Relaxed structures: I-42d AgAlTe2(101) on R-3m AgInO2(01-12)

1 cell of AgAlTe2(101) on 2 of AgInO2(01-12), with [010] along [2-1-10]; the film is strained by +3.4% and −3.2% in the plane and −0.5% along its normal. The learned potential PET-MAD placed the film on the substrate, for up to three pairs of terminations. DFT then relaxed up to 6 Å on each side of the interface, with the rest of the substrate held and the rest of the film rigid, and the same atoms of each slab alone.

The interface (26 Ag, 8 Al, 18 In, 36 O and 16 Te atoms), relaxed in r2SCAN+rVV10:
104
Lattice="-6.5509 0 0 -3.2755 -6.5816 0 0 0 60.48" pbc="T T F"
O -6.552 -4.53 7.574
O -3.276 -4.53 7.574
In -8.189 -3.412 8.213
In -4.914 -3.412 8.213
Ag -6.55 -6.5 8.266
Ag -3.275 -6.5 8.266
O -6.551 -1.988 8.675
O -3.275 -1.988 8.675
O -8.188 -3.701 10.344
O -4.913 -3.701 10.344
In -6.551 -2.385 10.847
In -3.275 -2.385 10.847
Ag -8.186 -5.688 10.931
Ag -4.911 -5.688 10.931
O -4.913 -1.108 11.462
O -1.637 -1.108 11.462
O -6.551 -2.903 12.975
O -3.276 -2.903 12.975
Ag -6.551 -4.89 13.571
Ag -3.276 -4.89 13.571
In -4.913 -1.599 13.571
In -1.638 -1.599 13.571
O -6.551 -0.296 14.168
O -3.275 -0.296 14.168
O -4.913 -2.088 15.692
O -1.638 -2.088 15.692
Ag -8.189 -4.075 16.288
Ag -4.913 -4.075 16.288
In -6.551 -0.784 16.288
In -3.275 -0.784 16.288
O -8.189 -6.062 16.885
O -4.913 -6.062 16.885
O -6.551 -1.273 18.409
O -3.276 -1.273 18.409
In -8.189 -6.551 19.006
In -4.913 -6.551 19.006
Ag -6.551 -3.26 19.006
Ag -3.275 -3.26 19.006
O -6.551 -5.247 19.602
O -3.276 -5.247 19.602
O -4.913 -0.458 21.126
O -1.638 -0.458 21.126
In -6.551 -5.736 21.723
In -3.276 -5.736 21.723
Ag -4.913 -2.445 21.723
Ag -1.638 -2.445 21.723
O -8.189 -4.432 22.319
O -4.913 -4.432 22.319
O -6.551 -6.225 23.843
O -3.276 -6.225 23.843
In -8.189 -4.921 24.44
In -4.913 -4.921 24.44
Ag -6.551 -1.63 24.44
Ag -3.275 -1.63 24.44
O -6.551 -3.617 25.036
O -3.275 -3.617 25.036
O -8.18 -5.424 26.548
O -4.922 -5.431 26.539
In -3.28 -4.116 27.142
Ag -1.687 -0.861 27.116
Ag -4.899 -0.834 27.142
In -6.541 -4.116 27.16
O -4.919 -2.809 27.776
O -1.625 -2.845 27.774
O -3.31 -4.738 29.193
O -6.504 -4.619 29.285
Ag -0.176 -0.251 29.503
Ag -3.189 -0.188 29.715
In -8.217 -3.47 29.891
In -4.862 -3.375 29.904
O -3.21 -2.201 30.413
O -6.635 -2.135 30.651
Te -8.226 -5.937 32.016
Al -6.279 -1.627 32.306
Te -4.799 -3.723 32.971
Al -6.327 -5.697 33.758
Te -1.484 -1.179 34.2
Ag -3.043 -3.287 35.122
Te -7.805 -5.268 35.873
Ag -6.43 -0.697 36.447
Te -4.662 -2.731 37.312
Al -6.328 -4.654 37.918
Te -1.563 -0.097 38.609
Al -3.055 -2.122 39.302
Te -7.938 -4.042 39.904
Ag -3.057 -6.132 40.681
Te -4.502 -1.524 41.4
Ag -6.334 -3.504 42.117
Te -4.662 -5.591 42.893
Al -3.053 -0.932 43.498
Te -1.563 -2.957 44.189
Al -3.055 -4.982 44.882
Te -4.663 -0.32 45.485
Ag -6.333 -2.41 46.261
Te -4.502 -4.384 46.981
Ag -6.334 -6.364 47.697
Te -1.386 -1.872 48.488
Al -3.035 -3.814 49.076
Te -8.124 -5.885 49.787
Al -6.408 -1.29 50.563
Te -4.827 -3.392 50.957
Ag -5.923 -5.953 51.416
Ag -2.783 -2.191 52.102
Te -0.775 -0.713 52.902

The strained slab of I-42d AgAlTe2(101) alone (8 Ag, 8 Al and 16 Te atoms), relaxed in r2SCAN+rVV10:
32
Lattice="-6.5509 0 0 -3.2755 -6.5816 0 0 0 34.56" pbc="T T F"
Te -8.054 -6.21 6.737
Te -4.752 -3.797 7.707
Al -5.909 -1.527 7.966
Al -6.34 -5.674 8.598
Te -1.534 -1.178 9.276
Ag -3.179 -3.366 9.968
Te -7.789 -5.212 10.749
Ag -6.348 -0.648 11.401
Te -4.67 -2.736 12.234
Al -6.337 -4.659 12.839
Te -1.572 -0.102 13.53
Al -3.064 -2.127 14.223
Te -7.946 -4.048 14.826
Ag -3.065 -6.138 15.602
Te -4.51 -1.53 16.322
Ag -6.342 -3.509 17.038
Te -4.67 -5.596 17.814
Al -3.061 -0.937 18.42
Te -1.572 -2.962 19.111
Al -3.064 -4.987 19.803
Te -4.671 -0.326 20.406
Ag -6.341 -2.416 21.183
Te -4.51 -4.389 21.902
Ag -6.342 -6.369 22.619
Te -1.395 -1.878 23.409
Al -3.043 -3.819 23.997
Te -8.133 -5.89 24.708
Al -6.417 -1.296 25.485
Te -4.835 -3.397 25.879
Ag -5.931 -5.958 26.338
Ag -2.791 -2.196 27.023
Te -0.783 -0.719 27.823

The interface (26 Ag, 8 Al, 18 In, 36 O and 16 Te atoms), relaxed in r2SCAN+rVV10:
104
Lattice="-6.5509 0 0 -3.2755 -6.5816 0 0 0 60.48" pbc="T T F"
O -6.552 -4.53 7.568
O -3.276 -4.53 7.568
In -8.189 -3.412 8.207
In -4.914 -3.412 8.207
Ag -6.55 -6.5 8.26
Ag -3.275 -6.5 8.26
O -6.551 -1.988 8.67
O -3.275 -1.988 8.67
O -8.188 -3.701 10.339
O -4.913 -3.701 10.339
In -6.551 -2.385 10.841
In -3.275 -2.385 10.841
Ag -8.186 -5.688 10.926
Ag -4.911 -5.688 10.926
O -4.913 -1.108 11.457
O -1.637 -1.108 11.457
O -6.551 -2.903 12.97
O -3.276 -2.903 12.97
Ag -6.551 -4.89 13.566
Ag -3.276 -4.89 13.566
In -4.913 -1.599 13.566
In -1.638 -1.599 13.566
O -6.551 -0.296 14.162
O -3.275 -0.296 14.162
O -4.913 -2.088 15.687
O -1.638 -2.088 15.687
Ag -8.189 -4.075 16.283
Ag -4.913 -4.075 16.283
In -6.551 -0.784 16.283
In -3.275 -0.784 16.283
O -8.189 -6.062 16.879
O -4.913 -6.062 16.879
O -6.551 -1.273 18.404
O -3.276 -1.273 18.404
In -8.189 -6.551 19
In -4.913 -6.551 19
Ag -6.551 -3.26 19
Ag -3.275 -3.26 19
O -6.551 -5.247 19.596
O -3.276 -5.247 19.596
O -4.913 -0.458 21.121
O -1.638 -0.458 21.121
In -6.551 -5.736 21.717
In -3.276 -5.736 21.717
Ag -4.913 -2.445 21.717
Ag -1.638 -2.445 21.717
O -8.189 -4.432 22.313
O -4.913 -4.432 22.313
O -6.551 -6.225 23.838
O -3.276 -6.225 23.838
In -8.189 -4.921 24.434
In -4.913 -4.921 24.434
Ag -6.551 -1.63 24.434
Ag -3.275 -1.63 24.434
O -6.551 -3.617 25.03
O -3.275 -3.617 25.03
O -8.187 -5.409 26.542
O -4.912 -5.429 26.54
In -3.271 -4.116 27.142
Ag -4.916 -0.818 27.102
In -6.55 -4.13 27.153
Ag -1.639 -0.841 27.16
O -4.916 -2.802 27.681
O -1.63 -2.834 27.788
O -3.321 -4.627 29.24
O -6.497 -4.633 29.276
Ag -6.607 -0.117 29.669
In -4.904 -3.242 29.778
Ag -3.253 -0.106 29.799
In -8.175 -3.334 29.919
O -6.524 -2.09 30.482
O -3.293 -2.098 30.505
Te -8.603 -4.924 32.326
Ag -5.988 -1.089 32.491
Ag -3.554 -2.603 32.85
Te -2.058 -0.382 33.688
Al -6.987 -5.017 34.308
Te -5.475 -2.908 34.84
Al -6.976 -0.881 35.654
Te -8.595 -5.54 36.324
Ag -3.704 -3.429 37.045
Te -1.873 -1.456 37.764
Ag -6.981 -6.058 38.481
Te -5.309 -3.971 39.257
Al -6.975 -2.048 39.862
Te -5.486 -0.023 40.554
Al -3.702 -4.58 41.246
Te -2.034 -2.659 41.849
Ag -3.704 -0.569 42.625
Te -5.149 -5.177 43.345
Ag -6.981 -3.198 44.061
Te -5.309 -1.111 44.837
Al -3.7 -5.77 45.443
Te -2.211 -3.745 46.134
Al -3.702 -1.72 46.826
Te -5.31 -6.381 47.429
Ag -6.984 -4.292 48.26
Te -5.154 -2.272 48.917
Ag -0.546 -0.424 49.699
Te -8.724 -4.822 50.383
Al -3.704 -2.735 51.069
Al -6.55 -5.168 51.699
Te -2.119 -0.856 51.959
Te -5.419 -3.272 52.929

The strained slab of I-42d AgAlTe2(101) alone (8 Ag, 8 Al and 16 Te atoms), relaxed in r2SCAN+rVV10:
32
Lattice="-6.5509 0 0 -3.2755 -6.5816 0 0 0 34.56" pbc="T T F"
Te -7.964 -4.381 6.734
Ag -3.422 -5.859 7.538
Ag -3.276 -3.041 8.228
Te -2.19 -0.471 8.684
Al -7.046 -4.946 9.078
Te -5.485 -2.962 9.853
Al -6.95 -0.892 10.568
Te -8.578 -5.533 11.15
Ag -3.693 -3.442 11.942
Te -1.862 -1.468 12.662
Ag -6.97 -6.071 13.378
Te -5.297 -3.984 14.154
Al -6.964 -2.061 14.759
Te -5.474 -0.036 15.451
Al -3.691 -4.593 16.143
Te -2.023 -2.672 16.746
Ag -3.693 -0.582 17.523
Te -5.137 -5.19 18.242
Ag -6.97 -3.211 18.959
Te -5.297 -1.124 19.735
Al -3.689 -5.783 20.34
Te -2.199 -3.758 21.031
Al -3.691 -1.733 21.724
Te -5.298 -6.394 22.326
Ag -6.973 -4.305 23.158
Te -5.142 -2.285 23.814
Ag -0.534 -0.437 24.596
Te -8.712 -4.835 25.28
Al -3.693 -2.748 25.966
Al -6.539 -5.181 26.596
Te -2.107 -0.869 26.856
Te -5.407 -3.285 27.826
